Relaxed structures: P21/c HfO2(11-1) on P2/c YTaO4(11-1)

1 cell of HfO2(11-1) on 1 of YTaO4(11-1), with [101] along [101]; the film is strained by +3.4% and +2.6% in the plane and −2.1% along its normal. The learned potential PET-MAD placed the film on the substrate, for up to three pairs of terminations. DFT then relaxed up to 6 Å on each side of the interface, with the rest of the substrate held and the rest of the film rigid, and the same atoms of each slab alone.

The strained slab of P21/c HfO2(11-1) alone (24 Hf and 48 O atoms), relaxed in r2SCAN+rVV10:
72
Lattice="6.9254 0 0 3.3242 6.6743 0 0 0 32" pbc="T T F"
O 7.774 4.396 7.1
O 3.917 5.292 7.587
O 6.036 1.973 7.686
Hf 6.021 4.31 7.994
O 6.135 6.431 8.07
Hf 0.771 0.585 8.228
O 2.218 2.192 8.197
Hf 4.173 1.292 8.515
Hf 2.28 4.287 8.483
O 8.954 6.484 9.018
O 4.35 3.295 9.159
O 7.241 4.123 9.539
O 0.962 0.333 10.168
O 3.865 1.06 10.559
O 2.55 4.495 10.733
Hf 5.901 0.087 11.073
O 6.085 2.151 11.255
Hf 4.105 3.153 11.274
Hf 7.438 3.72 11.497
O 5.455 4.699 11.548
Hf 2.321 0.062 11.726
O 2.041 2.313 12.051
O 7.673 5.794 12.188
O 3.674 6.57 12.585
O 4.274 2.73 13.267
O 7.187 3.52 13.663
O 2.578 0.294 13.806
Hf 2.302 2.57 14.139
O 2.484 4.619 14.315
Hf 7.44 5.563 14.368
O 5.464 0.465 14.61
Hf 3.833 6.195 14.557
Hf 5.646 2.514 14.787
O 5.37 4.79 15.119
O 7.686 1.564 15.263
O 3.674 2.354 15.658
O 7.598 5.189 16.34
O 3.586 5.979 16.736
O 5.902 2.753 16.879
Hf 5.626 5.029 17.212
O 2.484 0.404 17.388
Hf 7.44 1.348 17.441
Hf 3.833 1.979 17.63
O 1.863 2.923 17.683
Hf 8.97 4.973 17.86
O 5.37 0.575 18.192
O 4.085 4.023 18.336
O 6.998 4.813 18.731
O 0.673 0.973 19.413
O 3.586 1.763 19.809
O 9.23 5.23 19.945
Hf 5.629 0.809 20.276
O 5.81 2.843 20.466
Hf 3.829 3.824 20.507
Hf 7.165 4.398 20.727
O 5.192 5.396 20.735
Hf 2.047 0.784 20.93
O 1.791 3.057 21.282
O 7.411 6.484 21.442
O 6.989 0.52 21.835
O 4.021 3.461 22.473
O 6.918 4.256 22.852
O 2.326 1.069 22.982
Hf 2.05 3.269 23.525
Hf 7.088 6.252 23.493
Hf 0.259 0.28 23.776
O 9.047 5.355 23.843
O 5.129 1.121 23.931
Hf 5.238 3.216 24.011
O 5.232 5.595 24.333
O 7.353 2.246 24.416
O 3.495 3.137 24.911
